Relaxed structures: Ra2ScPtO6

In Ra2ScPtO6, one O atom in 24 was replaced by N, S or Cl. All runs used one cell of 40 atoms, in which the atoms and the lattice relaxed.

Ra2ScPtO6 (Fm-3m), relaxed in r2SCAN+rVV10:
{"group": "Fm-3m", "cell": {"a": 8.23}, "sites": [["O", "24e", 0, 0, 0.2435], ["Pt", "4a", 0, 0, 0], ["Ra", "8c", 0.25, 0.25, 0.25], ["Sc", "4b", 0, 0, 0.5]]}

Ra2ScPtO6 (Fm-3m), relaxed in HSE06:
{"group": "Fm-3m", "cell": {"a": 8.225}, "sites": [["O", "24e", 0, 0, 0.2426], ["Pt", "4a", 0, 0, 0], ["Ra", "8c", 0.25, 0.25, 0.25], ["Sc", "4b", 0, 0, 0.5]]}

Ra2ScPtO6 (Fm-3m), relaxed in HSE12s:
{"group": "Fm-3m", "cell": {"a": 8.192}, "sites": [["O", "24e", 0, 0, 0.2421], ["Pt", "4a", 0, 0, 0], ["Ra", "8c", 0.25, 0.25, 0.25], ["Sc", "4b", 0, 0, 0.5]]}

N substituting for O in Ra2ScPtO6 (Fm-3m), 1 in 24, relaxed in r2SCAN:
{"group": "P4mm", "cell": {"a": 8.274, "c": 8.252}, "sites": [["N", "1b", 0.5, 0.5, 0.766], ["O", "1a", 0, 0, 0.2438], ["O", "1a", 0, 0, 0.7582], ["O", "1b", 0.5, 0.5, 0.2372], ["O", "2c", 0, 0.5, 0.2567], ["O", "2c", 0, 0.5, 0.7452], ["O", "4e", 0, 0.2439, 0.0007], ["O", "4e", 0, 0.2559, 0.5013], ["O", "4f", 0.2444, 0.5, 0.5008], ["O", "4f", 0.2571, 0.5, 0], ["Pt", "1a", 0, 0, 0.0013], ["Pt", "1b", 0.5, 0.5, 0.9892], ["Pt", "2c", 0, 0.5, 0.5015], ["Ra", "4d", 0.2461, 0.2461, 0.7501], ["Ra", "4d", 0.2493, 0.2493, 0.2492], ["Sc", "1a", 0, 0, 0.4974], ["Sc", "1b", 0.5, 0.5, 0.4892], ["Sc", "2c", 0, 0.5, 0.0011]]}

N substituting for O in Ra2ScPtO6 (Fm-3m), 1 in 24, relaxed in PBEsol:
{"group": "P4mm", "cell": {"a": 8.209, "c": 8.195}, "sites": [["N", "1b", 0.5, 0.5, 0.7633], ["O", "1a", 0, 0, 0.244], ["O", "1a", 0, 0, 0.7579], ["O", "1b", 0.5, 0.5, 0.2381], ["O", "2c", 0, 0.5, 0.2564], ["O", "2c", 0, 0.5, 0.7453], ["O", "4e", 0, 0.244, 0.0007], ["O", "4e", 0, 0.2557, 0.5013], ["O", "4f", 0.2443, 0.5, 0.5006], ["O", "4f", 0.2564, 0.5, 0.9999], ["Pt", "1a", 0, 0, 0.0012], ["Pt", "1b", 0.5, 0.5, 0.9898], ["Pt", "2c", 0, 0.5, 0.5014], ["Ra", "4d", 0.2468, 0.2468, 0.7503], ["Ra", "4d", 0.2496, 0.2496, 0.2493], ["Sc", "1a", 0, 0, 0.498], ["Sc", "1b", 0.5, 0.5, 0.4914], ["Sc", "2c", 0, 0.5, 0.0009]]}

N substituting for O in Ra2ScPtO6 (Fm-3m), 1 in 24, relaxed in r2SCAN+rVV10:
{"group": "P4mm", "cell": {"a": 8.243, "c": 8.223}, "sites": [["N", "1b", 0.5, 0.5, 0.7652], ["O", "1a", 0, 0, 0.2438], ["O", "1a", 0, 0, 0.758], ["O", "1b", 0.5, 0.5, 0.2371], ["O", "2c", 0, 0.5, 0.2565], ["O", "2c", 0, 0.5, 0.7454], ["O", "4e", 0, 0.2441, 0.0007], ["O", "4e", 0, 0.2558, 0.5013], ["O", "4f", 0.2445, 0.5, 0.5008], ["O", "4f", 0.2569, 0.5, 0.0001], ["Pt", "1a", 0, 0, 0.0011], ["Pt", "1b", 0.5, 0.5, 0.9892], ["Pt", "2c", 0, 0.5, 0.5015], ["Ra", "4d", 0.2463, 0.2463, 0.7501], ["Ra", "4d", 0.2493, 0.2493, 0.2493], ["Sc", "1a", 0, 0, 0.4977], ["Sc", "1b", 0.5, 0.5, 0.4894], ["Sc", "2c", 0, 0.5, 0.0011]]}

N substituting for O in Ra2ScPtO6 (Fm-3m), 1 in 24, relaxed in HSE06:
{"group": "P4mm", "cell": {"a": 8.254, "c": 8.195}, "sites": [["N", "1b", 0.5, 0.5, 0.7698], ["O", "1a", 0, 0, 0.244], ["O", "1a", 0, 0, 0.7587], ["O", "1b", 0.5, 0.5, 0.2295], ["O", "2c", 0, 0.5, 0.2573], ["O", "2c", 0, 0.5, 0.746], ["O", "4e", 0, 0.2444, 0.001], ["O", "4e", 0, 0.2559, 0.5023], ["O", "4f", 0.246, 0.5, 0.5015], ["O", "4f", 0.2607, 0.5, 0.9996], ["Pt", "1a", 0, 0, 0.0018], ["Pt", "1b", 0.5, 0.5, 0.9861], ["Pt", "2c", 0, 0.5, 0.5025], ["Ra", "4d", 0.2438, 0.2438, 0.7482], ["Ra", "4d", 0.2479, 0.2479, 0.2508], ["Sc", "1a", 0, 0, 0.4969], ["Sc", "1b", 0.5, 0.5, 0.4841], ["Sc", "2c", 0, 0.5, 0.0021]]}

N substituting for O in Ra2ScPtO6 (Fm-3m), 1 in 24, relaxed in HSE12s:
{"group": "P4mm", "cell": {"a": 8.219, "c": 8.168}, "sites": [["N", "1b", 0.5, 0.5, 0.773], ["O", "1a", 0, 0, 0.2437], ["O", "1a", 0, 0, 0.7588], ["O", "1b", 0.5, 0.5, 0.2272], ["O", "2c", 0, 0.5, 0.2574], ["O", "2c", 0, 0.5, 0.7456], ["O", "4e", 0, 0.2443, 0.0007], ["O", "4e", 0, 0.2564, 0.5022], ["O", "4f", 0.2463, 0.5, 0.5019], ["O", "4f", 0.2614, 0.5, 0.0001], ["Pt", "1a", 0, 0, 0.0016], ["Pt", "1b", 0.5, 0.5, 0.9867], ["Pt", "2c", 0, 0.5, 0.5022], ["Ra", "4d", 0.2434, 0.2434, 0.7477], ["Ra", "4d", 0.2473, 0.2473, 0.251], ["Sc", "1a", 0, 0, 0.4971], ["Sc", "1b", 0.5, 0.5, 0.4825], ["Sc", "2c", 0, 0.5, 0.0019]]}

S substituting for O in Ra2ScPtO6 (Fm-3m), 1 in 24, relaxed in r2SCAN:
{"group": "P4mm", "cell": {"a": 8.266, "c": 8.491}, "sites": [["O", "1a", 0, 0, 0.242], ["O", "1a", 0, 0, 0.7604], ["O", "1b", 0.5, 0.5, 0.2468], ["O", "2c", 0, 0.5, 0.2598], ["O", "2c", 0, 0.5, 0.7406], ["O", "4e", 0, 0.2438, 0.0007], ["O", "4e", 0, 0.2548, 0.4994], ["O", "4f", 0.2414, 0.5, 0.495], ["O", "4f", 0.2543, 0.5, 0.0115], ["Pt", "1a", 0, 0, 0.0011], ["Pt", "1b", 0.5, 0.5, 0.0123], ["Pt", "2c", 0, 0.5, 0.4988], ["Ra", "4d", 0.2395, 0.2395, 0.7488], ["Ra", "4d", 0.2472, 0.2472, 0.2486], ["S", "1b", 0.5, 0.5, 0.7557], ["Sc", "1a", 0, 0, 0.4903], ["Sc", "1b", 0.5, 0.5, 0.4728], ["Sc", "2c", 0, 0.5, 0.0023]]}

S substituting for O in Ra2ScPtO6 (Fm-3m), 1 in 24, relaxed in PBEsol:
{"group": "P4mm", "cell": {"a": 8.203, "c": 8.426}, "sites": [["O", "1a", 0, 0, 0.242], ["O", "1a", 0, 0, 0.7598], ["O", "1b", 0.5, 0.5, 0.2467], ["O", "2c", 0, 0.5, 0.2592], ["O", "2c", 0, 0.5, 0.7409], ["O", "4e", 0, 0.2441, 0.0004], ["O", "4e", 0, 0.2546, 0.4995], ["O", "4f", 0.2419, 0.5, 0.4956], ["O", "4f", 0.2541, 0.5, 0.0116], ["Pt", "1a", 0, 0, 0.0011], ["Pt", "1b", 0.5, 0.5, 0.0122], ["Pt", "2c", 0, 0.5, 0.4988], ["Ra", "4d", 0.2397, 0.2397, 0.7487], ["Ra", "4d", 0.2473, 0.2473, 0.2485], ["S", "1b", 0.5, 0.5, 0.7545], ["Sc", "1a", 0, 0, 0.4908], ["Sc", "1b", 0.5, 0.5, 0.4732], ["Sc", "2c", 0, 0.5, 0.0021]]}

S substituting for O in Ra2ScPtO6 (Fm-3m), 1 in 24, relaxed in r2SCAN+rVV10:
{"group": "P4mm", "cell": {"a": 8.237, "c": 8.455}, "sites": [["O", "1a", 0, 0, 0.2421], ["O", "1a", 0, 0, 0.7597], ["O", "1b", 0.5, 0.5, 0.2462], ["O", "2c", 0, 0.5, 0.2593], ["O", "2c", 0, 0.5, 0.7409], ["O", "4e", 0, 0.244, 0.0006], ["O", "4e", 0, 0.2547, 0.4995], ["O", "4f", 0.2416, 0.5, 0.4953], ["O", "4f", 0.2543, 0.5, 0.0112], ["Pt", "1a", 0, 0, 0.0013], ["Pt", "1b", 0.5, 0.5, 0.0118], ["Pt", "2c", 0, 0.5, 0.4988], ["Ra", "4d", 0.2396, 0.2396, 0.749], ["Ra", "4d", 0.2471, 0.2471, 0.2488], ["S", "1b", 0.5, 0.5, 0.7547], ["Sc", "1a", 0, 0, 0.4912], ["Sc", "1b", 0.5, 0.5, 0.4727], ["Sc", "2c", 0, 0.5, 0.0023]]}

Cl substituting for O in Ra2ScPtO6 (Fm-3m), 1 in 24, relaxed in r2SCAN:
{"group": "P4mm", "cell": {"a": 8.258, "c": 8.503}, "sites": [["Cl", "1b", 0.5, 0.5, 0.7561], ["O", "1a", 0, 0, 0.2425], ["O", "1a", 0, 0, 0.758], ["O", "1b", 0.5, 0.5, 0.2449], ["O", "2c", 0, 0.5, 0.26], ["O", "2c", 0, 0.5, 0.741], ["O", "4e", 0, 0.244, 0.9998], ["O", "4e", 0, 0.2551, 0.4994], ["O", "4f", 0.2442, 0.5, 0.4977], ["O", "4f", 0.2546, 0.5, 0.0105], ["Pt", "1a", 0, 0, 0.0006], ["Pt", "1b", 0.5, 0.5, 0.018], ["Pt", "2c", 0, 0.5, 0.4989], ["Ra", "4d", 0.2391, 0.2391, 0.7477], ["Ra", "4d", 0.2464, 0.2464, 0.2489], ["Sc", "1a", 0, 0, 0.491], ["Sc", "1b", 0.5, 0.5, 0.4691], ["Sc", "2c", 0, 0.5, 0.002]]}

Cl substituting for O in Ra2ScPtO6 (Fm-3m), 1 in 24, relaxed in PBEsol:
{"group": "P4mm", "cell": {"a": 8.198, "c": 8.435}, "sites": [["Cl", "1b", 0.5, 0.5, 0.7556], ["O", "1a", 0, 0, 0.242], ["O", "1a", 0, 0, 0.7567], ["O", "1b", 0.5, 0.5, 0.2447], ["O", "2c", 0, 0.5, 0.2595], ["O", "2c", 0, 0.5, 0.7414], ["O", "4e", 0, 0.2443, 0.9996], ["O", "4e", 0, 0.2549, 0.4995], ["O", "4f", 0.2446, 0.5, 0.498], ["O", "4f", 0.2543, 0.5, 0.0102], ["Pt", "1a", 0, 0, 0.0002], ["Pt", "1b", 0.5, 0.5, 0.0171], ["Pt", "2c", 0, 0.5, 0.4991], ["Ra", "4d", 0.2394, 0.2394, 0.7482], ["Ra", "4d", 0.2463, 0.2463, 0.249], ["Sc", "1a", 0, 0, 0.4926], ["Sc", "1b", 0.5, 0.5, 0.4694], ["Sc", "2c", 0, 0.5, 0.0019]]}

Cl substituting for O in Ra2ScPtO6 (Fm-3m), 1 in 24, relaxed in r2SCAN+rVV10:
{"group": "P4mm", "cell": {"a": 8.23, "c": 8.466}, "sites": [["Cl", "1b", 0.5, 0.5, 0.7555], ["O", "1a", 0, 0, 0.2425], ["O", "1a", 0, 0, 0.7574], ["O", "1b", 0.5, 0.5, 0.2448], ["O", "2c", 0, 0.5, 0.2596], ["O", "2c", 0, 0.5, 0.7413], ["O", "4e", 0, 0.2442, 0.9999], ["O", "4e", 0, 0.2551, 0.4994], ["O", "4f", 0.2444, 0.5, 0.4978], ["O", "4f", 0.2545, 0.5, 0.0099], ["Pt", "1a", 0, 0, 0.0006], ["Pt", "1b", 0.5, 0.5, 0.0176], ["Pt", "2c", 0, 0.5, 0.499], ["Ra", "4d", 0.2393, 0.2393, 0.7481], ["Ra", "4d", 0.2464, 0.2464, 0.2491], ["Sc", "1a", 0, 0, 0.4919], ["Sc", "1b", 0.5, 0.5, 0.4692], ["Sc", "2c", 0, 0.5, 0.0019]]}

Cl substituting for O in Ra2ScPtO6 (Fm-3m), 1 in 24, relaxed in HSE06:
{"group": "P4mm", "cell": {"a": 8.201, "c": 8.521}, "sites": [["Cl", "1b", 0.5, 0.5, 0.7562], ["O", "1a", 0, 0, 0.2427], ["O", "1a", 0, 0, 0.7593], ["O", "1b", 0.5, 0.5, 0.2442], ["O", "2c", 0, 0.5, 0.2582], ["O", "2c", 0, 0.5, 0.7429], ["O", "4e", 0, 0.2411, 0], ["O", "4e", 0, 0.2565, 0.4993], ["O", "4f", 0.2428, 0.5, 0.4977], ["O", "4f", 0.2554, 0.5, 0.0109], ["Pt", "1a", 0, 0, 0.001], ["Pt", "1b", 0.5, 0.5, 0.0177], ["Pt", "2c", 0, 0.5, 0.4989], ["Ra", "4d", 0.2387, 0.2387, 0.7478], ["Ra", "4d", 0.2465, 0.2465, 0.2484], ["Sc", "1a", 0, 0, 0.4893], ["Sc", "1b", 0.5, 0.5, 0.4679], ["Sc", "2c", 0, 0.5, 0.0026]]}
